Relaxed crystal structures

BaRuO3 (P21/m), relaxed in r2SCAN:
{"group": "P2_1/m", "cell": {"a": 5.129, "b": 5.786, "c": 9.9, "beta": 90.14}, "sites": [["Ba", "2e", 0.747, 0.25, 0.5831], ["Ba", "2e", 0.2573, 0.25, 0.9144], ["Ru", "2e", 0.9274, 0.25, 0.2502], ["Ru", "2e", 0.4006, 0.25, 0.2505], ["O", "2e", 0.1619, 0.25, 0.412], ["O", "2e", 0.6601, 0.25, 0.1026], ["O", "4f", 0.662, 0.4702, 0.325], ["O", "4f", 0.1611, 0.4878, 0.1688]]}
